Relaxed structures from a DFT study of S on Si's site next to interstitial N in Si (Fd-3m)

They can include metastable forms, forms that only their symmetry keeps from distorting, and reference structures, such as a clean host or a free molecule. Many lattices were held, and may come from another functional. Learned potentials proposed many of the starting structures, and made any amorphous part.

A supercell with the defect (1 N, 1 S and 63 Si atoms, charge +1), relaxed in r2SCAN:
65
Lattice="10.8884 0 0 0 0 10.8885 0 -10.8885 0" pbc="T T T"
N 1.79 -3.655 0.487
Si 6.205 -10.128 0.637
Si 0.673 -10.238 0.68
Si 3.377 -7.476 0.696
Si 8.897 -7.436 0.677
Si 6.095 -4.772 0.68
Si 8.857 -2.067 0.696
Si 2.995 -2.449 0.889
Si 0.631 -4.814 0.976
Si 4.743 -8.864 2.013
Si 10.201 -8.862 2.027
Si 7.47 -6.132 2.026
Si 7.469 -0.702 2.013
Si 4.73 -3.466 2.068
Si 1.978 -0.714 2.068
Si 2.012 -6.239 2.166
Si 10.095 -3.433 2.166
Si 3.394 -10.252 3.37
Si 8.83 -10.214 3.387
Si 6.119 -7.502 3.388
Si 6.081 -2.05 3.371
Si 0.642 -7.571 3.465
Si 3.39 -4.822 3.458
Si 8.761 -4.802 3.464
Si 0.622 -2.053 3.458
Si 2.056 -8.896 4.748
Si 7.495 -8.838 4.749
Si 7.437 -3.388 4.749
Si 4.764 -0.68 4.746
Si 4.785 -6.143 4.798
Si 10.184 -6.148 4.774
Si 2.028 -3.416 4.771
Si 10.19 -0.659 4.798
Si 0.703 -10.183 6.138
Si 6.13 -10.203 6.097
Si 3.402 -7.532 6.103
Si 8.839 -7.493 6.149
Si 0.661 -4.783 6.114
Si 6.15 -4.741 6.138
Si 3.403 -2.042 6.099
Si 8.801 -2.043 6.103
Si 2.045 -6.162 7.429
Si 10.17 -3.399 7.429
Si 4.811 -8.829 7.47
Si 10.237 -8.825 7.5
Si 7.507 -6.096 7.5
Si 4.785 -3.368 7.458
Si 2.076 -0.659 7.458
Si 7.504 -0.634 7.47
Si 3.459 -4.822 8.708
Si 0.622 -1.985 8.709
Si 3.454 -10.174 8.826
Si 8.881 -10.203 8.848
Si 6.129 -7.451 8.848
Si 6.159 -1.99 8.826
Si 0.714 -7.474 8.864
Si 8.858 -4.73 8.864
Si 2.262 -3.182 9.779
Si 2.061 -8.873 10.237
Si 7.555 -8.778 10.165
Si 4.737 -6.118 10.204
Si 10.293 -6.04 10.234
Si 7.459 -3.384 10.237
Si 10.214 -0.707 10.205
S 4.903 -0.542 10.153

A supercell with the defect (1 N, 1 S and 63 Si atoms, charge +1), relaxed in HSE06:
65
Lattice="10.8884 0 0 0 0 10.8885 0 -10.8885 0" pbc="T T T"
N 1.791 -3.653 0.486
Si 6.203 -10.13 0.633
Si 0.672 -10.237 0.68
Si 3.378 -7.476 0.697
Si 8.896 -7.437 0.678
Si 6.095 -4.773 0.68
Si 8.857 -2.066 0.697
Si 2.994 -2.45 0.889
Si 0.634 -4.811 0.977
Si 4.742 -8.865 2.013
Si 10.201 -8.863 2.027
Si 7.47 -6.132 2.027
Si 7.468 -0.703 2.013
Si 4.729 -3.468 2.068
Si 1.976 -0.715 2.068
Si 2.012 -6.238 2.166
Si 10.095 -3.433 2.166
Si 3.392 -10.253 3.371
Si 8.829 -10.214 3.387
Si 6.118 -7.504 3.388
Si 6.08 -2.052 3.371
Si 0.642 -7.571 3.465
Si 3.39 -4.824 3.458
Si 8.761 -4.802 3.465
Si 0.621 -2.054 3.458
Si 2.055 -8.895 4.749
Si 7.495 -8.838 4.749
Si 7.438 -3.389 4.749
Si 4.764 -0.681 4.745
Si 4.785 -6.143 4.798
Si 10.185 -6.148 4.774
Si 2.028 -3.416 4.77
Si 10.189 -0.659 4.798
Si 0.702 -10.183 6.138
Si 6.13 -10.203 6.096
Si 3.402 -7.532 6.104
Si 8.839 -7.493 6.15
Si 0.661 -4.783 6.114
Si 6.15 -4.742 6.138
Si 3.402 -2.043 6.099
Si 8.801 -2.043 6.104
Si 2.045 -6.161 7.429
Si 10.171 -3.399 7.43
Si 4.812 -8.829 7.468
Si 10.237 -8.825 7.501
Si 7.508 -6.095 7.5
Si 4.785 -3.368 7.457
Si 2.076 -0.66 7.457
Si 7.504 -0.632 7.468
Si 3.46 -4.82 8.709
Si 0.623 -1.984 8.71
Si 3.456 -10.175 8.827
Si 8.881 -10.203 8.848
Si 6.13 -7.452 8.848
Si 6.158 -1.988 8.827
Si 0.714 -7.474 8.866
Si 8.858 -4.73 8.866
Si 2.263 -3.181 9.783
S 4.907 -0.538 10.143
Si 2.062 -8.872 10.238
Si 7.555 -8.778 10.164
Si 4.738 -6.118 10.204
Si 10.292 -6.04 10.236
Si 7.46 -3.383 10.239
Si 10.214 -0.706 10.204

A supercell with the defect (1 N, 1 S and 63 Si atoms, charge +1), relaxed in PBEsol:
65
Lattice="10.8884 0 0 0 0 10.8885 0 -10.8885 0" pbc="T T T"
N 1.804 -3.639 0.483
Si 6.208 -10.126 0.639
Si 0.67 -10.237 0.679
Si 3.375 -7.48 0.699
Si 8.902 -7.431 0.669
Si 6.096 -4.774 0.679
Si 8.854 -2.07 0.699
Si 3.017 -2.428 0.87
Si 0.64 -4.807 0.976
Si 4.747 -8.862 2.016
Si 10.198 -8.86 2.022
Si 7.472 -6.135 2.021
Si 7.472 -0.698 2.016
Si 4.734 -3.461 2.064
Si 1.984 -0.71 2.063
Si 2.015 -6.239 2.168
Si 10.095 -3.43 2.168
Si 3.398 -10.253 3.369
Si 8.835 -10.212 3.39
Si 6.121 -7.498 3.39
Si 6.079 -2.045 3.369
Si 0.637 -7.572 3.464
Si 3.394 -4.819 3.456
Si 8.759 -4.806 3.463
Si 0.626 -2.05 3.455
Si 2.057 -8.899 4.741
Si 7.496 -8.837 4.749
Si 7.433 -3.386 4.741
Si 4.791 -6.138 4.804
Si 10.183 -6.148 4.774
Si 2.03 -3.415 4.766
Si 4.764 -0.68 4.751
Si 10.195 -0.653 4.804
Si 0.711 -10.179 6.145
Si 6.131 -10.201 6.097
Si 3.403 -7.541 6.099
Si 0.662 -4.782 6.11
Si 6.154 -4.734 6.144
Si 3.4 -2.045 6.101
Si 8.792 -2.042 6.098
Si 8.838 -7.495 6.152
Si 2.041 -6.172 7.418
Si 10.16 -3.403 7.418
Si 4.81 -8.837 7.476
Si 10.238 -8.826 7.503
Si 7.507 -6.095 7.502
Si 4.782 -3.365 7.466
Si 2.08 -0.663 7.466
Si 7.497 -0.634 7.474
Si 3.459 -4.84 8.699
Si 0.603 -1.985 8.699
Si 3.458 -10.189 8.839
Si 8.882 -10.207 8.848
Si 6.125 -7.45 8.848
Si 6.145 -1.986 8.839
Si 0.715 -7.475 8.864
Si 8.857 -4.729 8.865
Si 2.258 -3.186 9.752
Si 2.061 -8.877 10.236
Si 7.557 -8.775 10.159
Si 4.733 -6.122 10.209
Si 10.303 -6.029 10.229
Si 7.456 -3.384 10.236
Si 10.21 -0.71 10.209
S 4.872 -0.573 10.204

A supercell with the defect (1 N, 1 S and 63 Si atoms, charge +1), relaxed in RPBE:
65
Lattice="10.8884 0 0 0 0 10.8885 0 -10.8885 0" pbc="T T T"
N 1.798 -3.646 0.484
Si 6.207 -10.127 0.641
Si 0.672 -10.237 0.679
Si 3.377 -7.477 0.697
Si 8.898 -7.435 0.673
Si 6.096 -4.773 0.679
Si 8.856 -2.068 0.697
Si 3.015 -2.429 0.874
Si 0.63 -4.815 0.977
Si 4.745 -8.862 2.015
Si 10.199 -8.862 2.024
Si 7.47 -6.134 2.023
Si 7.472 -0.7 2.016
Si 4.735 -3.462 2.066
Si 1.983 -0.709 2.066
Si 2.015 -6.241 2.168
Si 10.093 -3.431 2.168
Si 3.397 -10.25 3.371
Si 8.832 -10.213 3.389
Si 6.12 -7.5 3.389
Si 6.083 -2.047 3.371
Si 0.639 -7.573 3.465
Si 3.393 -4.82 3.455
Si 8.759 -4.806 3.465
Si 0.625 -2.051 3.456
Si 2.057 -8.897 4.746
Si 7.496 -8.837 4.75
Si 7.436 -3.387 4.746
Si 4.764 -0.68 4.748
Si 4.788 -6.141 4.801
Si 10.184 -6.149 4.774
Si 2.03 -3.415 4.768
Si 10.192 -0.656 4.801
Si 0.705 -10.181 6.141
Si 6.131 -10.202 6.096
Si 3.402 -7.536 6.102
Si 0.662 -4.782 6.111
Si 6.152 -4.74 6.14
Si 3.402 -2.042 6.1
Si 8.797 -2.043 6.102
Si 8.839 -7.494 6.152
Si 2.041 -6.168 7.424
Si 10.165 -3.403 7.424
Si 4.811 -8.833 7.473
Si 10.237 -8.826 7.503
Si 7.507 -6.096 7.502
Si 4.785 -3.367 7.461
Si 2.077 -0.66 7.46
Si 7.5 -0.633 7.473
Si 3.461 -4.833 8.701
Si 0.611 -1.983 8.701
Si 3.452 -10.18 8.831
Si 8.882 -10.205 8.849
Si 6.127 -7.451 8.849
Si 6.153 -1.991 8.832
Si 0.714 -7.475 8.865
Si 8.857 -4.73 8.865
Si 2.268 -3.176 9.759
Si 2.059 -8.874 10.237
Si 7.555 -8.778 10.163
Si 4.735 -6.12 10.206
Si 10.295 -6.037 10.231
Si 7.459 -3.385 10.237
Si 10.212 -0.709 10.207
S 4.877 -0.567 10.188
